Relaxed structures from a DFT study of interstitial H near the interface of SiO2 on Si(001) (model 3)

They can include metastable forms and reference structures, such as a clean host or a free molecule. Learned potentials proposed many of the starting structures, and made any amorphous part.

A periodic cell (H7O69Si133, charge -1), relaxed in HSE06:
209
Lattice="10.8886 0 0 0 10.8886 0 0.5359 0.1607 30.0152" pbc="T T T"
O 2.828 8.192 0.169
O 8.325 2.713 0.269
Si 4.411 4.125 0.636
Si 1.673 7.101 0.621
Si 3.944 9.316 0.643
Si 1.295 1.29 0.723
Si 7.254 1.569 0.786
Si 7.473 7.386 0.796
Si 9.158 9.111 0.759
Si 9.438 3.781 0.855
Si 2.839 5.42 1.864
Si 2.831 0.03 1.979
Si 8.335 5.524 1.993
Si 0.104 8.209 1.979
Si 5.592 8.214 1.958
Si 5.678 2.777 2.059
Si 8.309 10.851 2.106
Si 0.058 2.622 2.185
Si 4.234 1.387 3.333
Si 1.506 4.09 3.33
Si 4.239 6.768 3.275
Si 6.989 4.165 3.408
Si 9.731 6.794 3.39
Si 1.467 9.566 3.358
Si 6.855 9.57 3.42
Si 9.644 1.269 3.525
Si 2.867 8.156 4.641
Si 2.869 2.74 4.699
Si 0.182 5.437 4.745
Si 5.571 5.471 4.731
Si 8.294 8.171 4.698
Si 5.543 0.046 4.769
Si 8.303 2.739 4.76
Si 0.157 10.849 4.821
Si 1.516 1.377 6.094
Si 6.929 1.395 6.113
Si 4.223 4.096 6.081
Si 9.695 4.075 6.095
Si 1.54 6.819 6.071
Si 6.945 6.824 6.086
Si 4.188 9.518 6.064
Si 9.645 9.497 6.115
Si 8.314 5.439 7.424
Si 2.881 5.464 7.449
Si 0.147 8.147 7.438
Si 5.572 8.186 7.436
Si 2.852 10.883 7.439
Si 0.15 2.718 7.462
Si 5.578 2.75 7.456
Si 8.3 10.9 7.452
Si 4.213 1.37 8.777
Si 9.667 1.361 8.828
Si 1.517 4.089 8.793
Si 6.961 4.094 8.81
Si 4.24 6.82 8.829
Si 9.684 6.78 8.785
Si 1.488 9.526 8.802
Si 6.925 9.548 8.802
Si 2.879 2.731 10.144
Si 11.043 5.428 10.148
Si 8.3 8.143 10.103
Si 5.559 10.927 10.145
Si 8.303 2.73 10.189
Si 5.62 5.454 10.177
Si 2.855 8.186 10.174
Si 11.03 10.879 10.176
Si 1.534 1.367 11.501
Si 6.888 1.39 11.537
Si 4.25 4.081 11.513
Si 9.695 4.09 11.534
Si 1.511 6.774 11.513
Si 6.988 6.816 11.537
Si 9.635 9.48 11.471
Si 4.21 9.588 11.517
Si 11.074 2.715 12.85
Si 10.988 8.114 12.823
Si 5.581 8.204 12.813
Si 8.222 10.817 12.784
Si 2.941 5.46 12.868
Si 8.363 5.458 12.92
Si 2.861 10.932 12.922
Si 5.561 2.765 12.963
Si 9.616 1.284 14.027
Si 1.513 9.416 14.113
Si 1.59 4.073 14.2
Si 4.233 6.936 14.21
Si 6.888 9.514 14.246
Si 6.966 4.159 14.297
Si 9.715 6.801 14.335
Si 4.22 1.388 14.372
Si 10.916 10.717 15.335
Si 8.325 2.611 15.448
Si 11.153 5.388 15.588
Si 5.761 5.769 15.592
Si 2.613 7.963 15.562
Si 8.264 8.167 15.625
Si 3.052 2.974 15.718
Si 5.543 10.835 15.691
O 1.053 0.85 16.103
Si 10.047 3.608 16.629
Si 4.264 4.608 16.828
Si 3.898 9.488 16.775
Si 7.258 1.101 16.888
Si 9.426 9.73 16.854
Si 0.784 2.023 17.182
O 2.296 2.632 17.185
Si 6.895 7.118 17.232
O 8.37 10.881 17.376
O 3.144 5.612 17.482
Si 1.52 5.816 17.53
H 3.069 10.464 17.541
O 5.099 3.928 18.049
H 9.619 4.019 17.979
O 6.836 1.958 18.221
O 10.02 8.997 18.201
O 1.088 7.196 18.297
Si 5.319 8.527 18.321
H 1.064 4.739 18.45
O 11.188 1.293 18.546
Si 6.364 3.365 18.851
O 7.582 4.441 18.925
O 9.541 6.465 18.962
Si 10.609 7.697 18.969
Si 7.973 6.018 19.112
O 5.903 9.836 19.169
O 4.789 7.512 19.521
Si 10.9 1.281 20.12
O 5.843 3.108 20.348
O 9.312 1.223 20.49
O 10.984 8.167 20.474
O 4.628 0.801 20.738
O 0.649 2.626 20.714
O 7.695 6.318 20.707
Si 5.617 10.416 20.652
O 0.668 10.811 20.731
O 3.253 2.993 21.003
Si 4.574 7.686 21.112
Si 4.709 2.35 21.197
O 7.015 10.909 21.275
O 1.585 4.986 21.421
Si 10.899 9.488 21.389
O 3.048 7.279 21.468
O 4.916 9.223 21.507
Si 8.555 0.293 21.585
Si 1.783 3.367 21.571
O 9.325 9.765 21.655
O 5.524 6.726 21.997
Si 7.01 6.125 22.159
Si 2.327 6.11 22.311
O 6.956 4.572 22.641
O 5.206 2.527 22.735
O 0.755 9.229 22.793
O 8.663 1.004 23.026
O 1.552 2.845 23.08
O 3.458 5.29 23.126
O 7.75 6.955 23.345
O 1.34 6.753 23.409
Si 6.175 3.507 23.584
H 1.992 3.279 23.814
Si 0.664 8.112 23.947
O 10.031 7.777 24.288
Si 8.06 1.233 24.491
O 7.168 2.58 24.458
O 5.299 4.347 24.657
Si 3.903 5.138 24.654
Si 8.591 7.232 24.694
O 7.176 10.823 24.938
O 2.72 4.242 25.32
O 4.055 6.58 25.346
O 1.379 8.658 25.271
O 9.31 1.468 25.493
O 8.74 5.839 25.524
O 7.938 8.377 25.648
O 5.432 8.841 25.747
Si 6.878 9.569 25.926
H 2.85 10.619 25.889
O 0.759 2.69 26.171
Si 4.541 7.667 26.439
Si 2.151 9.454 26.441
Si 10.148 2.241 26.628
Si 2.033 3.575 26.618
O 9.36 3.622 26.977
Si 8.981 5.202 26.991
O 3.241 8.403 27.063
O 3.137 2.634 27.322
O 5.321 4.15 27.426
O 6.928 10.189 27.43
O 5.396 6.833 27.546
O 1.627 4.769 27.614
O 1.092 9.969 27.553
O 10.196 6.028 27.703
O 10.329 1.178 27.845
O 5.372 1.446 27.763
O 7.613 5.383 27.825
Si 4.58 2.829 28.017
Si 6.033 5.45 28.105
Si 6.158 0.232 28.508
Si 0.581 5.526 28.577
Si 11.018 10.779 28.568
O 9.928 9.75 29.196
O 1.39 6.715 29.31
O 5.113 10.189 29.322
H 7.729 7.298 29.379
O 7.218 0.932 29.495
O 4.41 3.138 29.597
O 10.902 4.458 29.634
O 5.78 5.358 29.708
H 2.389 2.39 29.765
O 0.953 0.379 29.862

A periodic cell (H7O69Si133, charge -1), relaxed in HSE06:
209
Lattice="10.8886 0 0 0 10.8886 0 0.5359 0.1607 30.0152" pbc="T T T"
O 2.827 8.197 0.176
O 8.321 2.721 0.268
Si 4.426 4.12 0.639
Si 1.674 7.105 0.626
Si 1.31 1.281 0.721
Si 3.939 9.319 0.661
Si 7.26 1.571 0.791
Si 7.48 7.394 0.804
Si 9.17 9.117 0.774
Si 9.437 3.786 0.853
Si 2.848 5.424 1.859
Si 2.838 0.037 1.998
Si 8.342 5.531 1.998
Si 0.116 8.217 1.992
Si 5.597 8.222 1.964
Si 5.692 2.783 2.069
Si 8.321 10.862 2.115
Si 0.061 2.62 2.173
Si 4.245 1.398 3.339
Si 1.51 4.096 3.318
Si 4.243 6.776 3.28
Si 6.998 4.176 3.417
Si 9.738 6.803 3.394
Si 1.473 9.577 3.375
Si 6.862 9.582 3.421
Si 9.654 1.285 3.534
Si 2.88 2.76 4.691
Si 0.194 5.447 4.739
Si 5.581 5.487 4.738
Si 2.879 8.169 4.653
Si 8.304 8.187 4.696
Si 5.557 0.062 4.772
Si 8.318 2.758 4.772
Si 0.17 10.87 4.834
Si 1.539 1.405 6.096
Si 6.939 1.411 6.117
Si 4.229 4.112 6.081
Si 9.712 4.099 6.104
Si 1.544 6.83 6.072
Si 6.957 6.845 6.087
Si 4.204 9.54 6.071
Si 9.651 9.515 6.115
Si 8.332 5.471 7.428
Si 0.156 8.169 7.433
Si 5.593 8.213 7.44
Si 2.88 10.921 7.443
Si 0.177 2.746 7.466
Si 5.588 2.771 7.456
Si 2.888 5.478 7.451
Si 8.312 10.919 7.454
Si 4.245 1.396 8.803
Si 9.688 1.385 8.812
Si 1.536 4.112 8.818
Si 6.973 4.121 8.797
Si 4.246 6.847 8.811
Si 9.694 6.817 8.798
Si 1.498 9.564 8.777
Si 6.944 9.572 8.818
Si 2.868 8.233 10.137
Si 8.322 8.185 10.134
Si 5.604 0.07 10.178
Si 2.907 2.755 10.172
Si 8.326 2.757 10.16
Si 5.627 5.485 10.152
Si 11.055 5.469 10.159
Si 11.046 10.905 10.162
Si 1.539 1.377 11.503
Si 4.293 4.122 11.521
Si 9.69 4.116 11.516
Si 6.98 6.838 11.525
Si 1.529 6.852 11.49
Si 9.665 9.537 11.501
Si 4.212 9.611 11.506
Si 6.968 1.424 11.555
Si 11.083 2.756 12.821
Si 2.941 5.525 12.819
Si 11.002 8.152 12.848
Si 5.599 8.25 12.804
Si 8.332 5.465 12.9
Si 8.32 10.896 12.863
Si 2.884 10.952 12.927
Si 5.626 2.793 12.95
Si 1.608 4.129 14.102
Si 9.727 1.369 14.155
Si 4.298 6.912 14.192
Si 1.469 9.505 14.173
Si 6.903 9.569 14.227
Si 4.213 1.492 14.305
Si 7.009 4.158 14.348
Si 9.667 6.814 14.286
Si 11.117 5.397 15.489
Si 2.849 8.196 15.534
Si 10.971 10.791 15.541
Si 8.455 2.715 15.58
Si 2.823 2.859 15.608
Si 5.698 5.685 15.643
Si 8.217 8.164 15.6
Si 5.579 10.968 15.613
O 1.116 0.639 16.564
Si 4.066 4.477 16.712
Si 10.255 3.657 16.776
Si 1.767 6.545 16.829
Si 7.268 1.16 16.901
Si 4.059 9.67 16.875
Si 9.35 9.722 16.861
Si 6.862 7.089 17.212
O 2.949 5.531 17.339
O 8.264 10.839 17.385
Si 0.937 2.002 17.462
H 3.17 10.586 17.632
O 4.87 3.81 17.989
H 9.793 4.162 18.083
O 1.008 7.141 18.145
O 6.718 1.946 18.228
O 9.927 8.928 18.175
H 2.953 2.586 18.267
Si 5.386 8.526 18.374
O 10.678 1.416 18.555
O 2.113 2.251 18.578
Si 6.175 3.348 18.82
O 7.393 4.43 18.858
O 9.484 6.385 18.92
Si 10.552 7.614 18.89
Si 7.906 5.973 19.078
O 5.997 9.752 19.31
O 4.73 7.484 19.481
Si 10.649 1.247 20.136
O 5.625 3.131 20.314
O 10.97 8.07 20.386
O 9.089 1.128 20.616
O 0.488 10.744 20.607
O 4.618 0.742 20.745
O 7.657 6.27 20.677
Si 5.563 10.326 20.765
O 0.44 2.512 20.862
Si 4.481 7.601 21.079
Si 4.61 2.284 21.235
O 3.108 2.823 21.182
Si 10.822 9.395 21.296
O 2.973 7.122 21.39
O 1.482 4.861 21.469
O 4.737 9.144 21.514
O 9.242 9.595 21.616
O 6.896 10.744 21.561
Si 8.466 0.121 21.711
Si 1.618 3.235 21.666
O 5.477 6.675 21.952
Si 6.966 6.084 22.129
Si 2.258 6.001 22.302
O 6.925 4.529 22.599
O 5.213 2.455 22.732
O 0.724 9.163 22.686
O 3.417 5.222 23.122
O 8.725 0.767 23.163
O 1.37 2.8 23.203
O 7.693 6.912 23.328
O 1.31 6.71 23.398
Si 6.176 3.455 23.557
H 1.894 3.212 23.893
Si 0.626 8.088 23.88
O 9.986 7.769 24.222
O 7.214 2.547 24.397
Si 8.057 1.178 24.554
O 5.295 4.29 24.633
Si 3.898 5.085 24.64
Si 8.558 7.216 24.66
O 7.101 10.836 25.036
O 1.326 8.676 25.198
O 2.727 4.206 25.345
O 4.071 6.535 25.316
O 8.742 5.836 25.509
O 9.278 1.451 25.578
O 7.903 8.36 25.619
O 5.395 8.819 25.781
H 2.843 10.583 25.866
Si 6.843 9.536 25.965
O 0.752 2.686 26.218
Si 4.498 7.627 26.428
Si 2.107 9.428 26.391
Si 2.035 3.562 26.649
Si 10.138 2.246 26.677
O 9.352 3.635 27.001
Si 8.978 5.217 26.984
O 3.166 8.342 27.013
O 3.139 2.621 27.356
O 5.337 4.127 27.428
O 1.054 9.96 27.506
O 6.918 10.119 27.486
O 1.639 4.774 27.63
O 5.339 6.807 27.556
O 10.2 6.039 27.693
O 5.389 1.428 27.762
O 7.605 5.418 27.808
O 10.334 1.196 27.904
Si 4.595 2.809 28.026
Si 6.025 5.442 28.101
Si 6.159 0.214 28.525
Si 0.58 5.535 28.576
Si 11.032 10.771 28.568
O 9.945 9.751 29.213
O 1.381 6.724 29.32
O 5.092 10.206 29.345
H 7.737 7.306 29.387
O 7.22 0.92 29.509
O 4.439 3.119 29.608
O 10.892 4.469 29.63
O 5.794 5.349 29.708
O 1.018 0.345 29.842
H 2.404 2.397 29.78

A periodic cell (H6O69Si133), relaxed in r2SCAN:
208
Lattice="10.8886 0 0 0 10.8886 0 0.5359 0.1607 30.0152" pbc="T T T"
O 2.809 8.188 0.139
O 8.313 2.708 0.228
Si 4.392 4.104 0.622
Si 1.651 7.1 0.592
Si 3.925 9.311 0.618
Si 1.287 1.279 0.697
Si 9.139 9.102 0.734
Si 7.245 1.566 0.76
Si 9.43 3.776 0.814
Si 7.45 7.381 0.752
Si 2.814 5.41 1.835
Si 5.576 8.21 1.93
Si 2.831 0.036 1.956
Si 5.675 2.776 2.044
Si 8.323 5.522 1.95
Si 0.091 8.213 1.958
Si 8.3 10.85 2.085
Si 0.042 2.616 2.153
Si 4.22 6.764 3.249
Si 4.229 1.387 3.311
Si 1.484 4.085 3.304
Si 1.458 9.575 3.337
Si 6.984 4.171 3.385
Si 9.714 6.794 3.36
Si 6.84 9.569 3.393
Si 9.633 1.273 3.507
Si 2.856 8.16 4.622
Si 5.534 0.047 4.748
Si 2.856 2.738 4.671
Si 8.295 2.748 4.745
Si 0.163 5.438 4.718
Si 5.56 5.475 4.713
Si 8.282 8.173 4.674
Si 0.153 10.86 4.809
Si 1.521 6.82 6.046
Si 1.514 1.389 6.09
Si 6.917 1.4 6.09
Si 4.206 4.09 6.053
Si 9.681 4.09 6.086
Si 6.935 6.833 6.071
Si 4.181 9.525 6.05
Si 9.636 9.504 6.091
Si 5.563 2.753 7.434
Si 2.86 5.454 7.417
Si 8.306 5.459 7.422
Si 0.135 8.155 7.416
Si 5.569 8.198 7.426
Si 2.855 10.893 7.436
Si 8.291 10.908 7.427
Si 0.143 2.74 7.454
Si 4.224 1.376 8.786
Si 9.654 1.375 8.8
Si 1.496 4.115 8.805
Si 6.938 4.105 8.785
Si 4.224 6.806 8.78
Si 9.672 6.812 8.79
Si 1.481 9.528 8.78
Si 6.93 9.562 8.797
Si 2.871 2.743 10.134
Si 2.847 8.155 10.128
Si 8.301 8.179 10.129
Si 11.012 10.886 10.141
Si 8.284 2.747 10.155
Si 5.601 5.471 10.152
Si 11.027 5.477 10.175
Si 5.588 10.936 10.165
Si 1.514 1.359 11.464
Si 4.237 4.104 11.496
Si 9.632 4.13 11.506
Si 6.966 6.828 11.522
Si 4.23 9.513 11.452
Si 9.644 9.531 11.504
Si 6.936 1.41 11.563
Si 1.504 6.833 11.557
Si 11.026 2.741 12.763
Si 5.608 8.215 12.844
Si 2.861 10.837 12.795
Si 5.564 2.794 12.927
Si 2.919 5.464 12.877
Si 8.3 5.487 12.932
Si 10.982 8.19 12.899
Si 8.299 10.884 12.878
Si 9.687 1.409 14.141
Si 1.481 4.085 14.131
Si 4.231 1.266 14.153
Si 4.281 6.88 14.225
Si 1.476 9.562 14.223
Si 6.913 4.177 14.332
Si 9.666 6.844 14.331
Si 6.935 9.542 14.275
Si 2.647 2.45 15.363
Si 8.372 2.767 15.51
Si 2.835 8.188 15.539
Si 11.159 0.215 15.557
Si 11.067 5.398 15.562
Si 5.589 10.926 15.65
Si 5.668 5.683 15.714
Si 8.357 8.29 15.697
O 1.448 1.422 16.159
O 3.582 3.149 16.508
Si 10.068 3.701 16.792
Si 7.257 1.244 16.879
Si 1.744 6.569 16.864
Si 4.037 9.648 16.895
Si 9.53 9.952 16.974
Si 4.147 4.57 17.08
Si 6.92 7.131 17.247
O 8.352 0.126 17.415
O 2.904 5.557 17.437
H 3.104 10.583 17.595
Si 0.967 2.435 17.791
O 6.667 2.106 18.137
H 9.559 4.263 18.052
O 1.019 7.258 18.15
O 10.012 9.111 18.303
O 4.995 4.21 18.405
Si 5.388 8.532 18.4
O 10.978 1.185 18.524
O 9.513 6.52 18.946
Si 6.296 3.439 18.976
O 7.553 4.466 19.044
Si 10.596 7.729 18.955
Si 7.959 6.051 19.166
O 5.998 9.776 19.308
O 4.718 7.49 19.491
Si 10.804 1.142 20.136
O 5.866 2.979 20.445
O 9.225 1.066 20.538
O 11.04 8.075 20.469
O 0.591 2.484 20.719
O 0.639 10.702 20.73
O 4.632 0.699 20.846
O 7.714 6.381 20.757
Si 5.615 10.31 20.799
O 3.226 2.87 21.015
Si 4.494 7.579 21.102
Si 4.689 2.259 21.279
O 1.535 4.85 21.414
O 2.97 7.153 21.426
Si 10.915 9.373 21.425
O 6.986 10.755 21.509
Si 1.741 3.231 21.571
O 4.842 9.1 21.558
Si 8.549 0.147 21.698
O 9.336 9.621 21.715
O 5.451 6.581 21.927
Si 6.966 6.085 22.171
Si 2.279 5.979 22.3
O 6.971 4.516 22.611
O 5.165 2.491 22.815
O 0.801 9.113 22.811
O 8.748 0.905 23.102
O 1.522 2.715 23.085
O 3.443 5.188 23.102
O 1.305 6.618 23.416
O 7.599 6.941 23.395
Si 6.19 3.479 23.598
H 1.996 3.138 23.809
Si 0.627 7.981 23.952
O 9.963 7.679 24.181
O 7.206 2.552 24.446
Si 8.074 1.189 24.532
Si 3.907 5.098 24.636
O 5.342 4.367 24.656
Si 8.533 7.189 24.692
O 7.151 10.797 24.946
O 2.749 4.18 25.314
O 4.02 6.564 25.296
O 1.272 8.491 25.328
O 8.691 5.792 25.514
O 9.293 1.415 25.567
O 7.951 8.355 25.667
O 5.425 8.808 25.721
H 2.747 10.511 25.742
Si 6.868 9.534 25.93
O 0.743 2.684 26.162
Si 4.519 7.639 26.403
Si 2.093 9.378 26.404
Si 2.027 3.554 26.613
Si 10.146 2.229 26.663
O 9.344 3.603 27
Si 8.954 5.181 26.991
O 3.224 8.379 27.04
O 3.106 2.598 27.342
O 5.287 4.127 27.411
O 6.923 10.148 27.436
O 5.373 6.806 27.511
O 1.083 9.954 27.534
O 1.628 4.78 27.579
O 5.369 1.425 27.725
O 10.174 6.027 27.677
O 7.591 5.358 27.835
O 10.359 1.196 27.901
Si 4.563 2.796 28.008
Si 6.005 5.428 28.088
Si 6.145 0.214 28.486
Si 0.57 5.527 28.541
Si 11.025 10.758 28.57
O 9.912 9.737 29.172
O 1.363 6.728 29.279
H 7.697 7.307 29.334
O 5.083 10.183 29.294
O 7.203 0.917 29.479
O 4.417 3.089 29.597
O 10.903 4.445 29.597
H 2.334 2.38 29.713
O 5.742 5.351 29.694
O 0.972 0.308 29.88
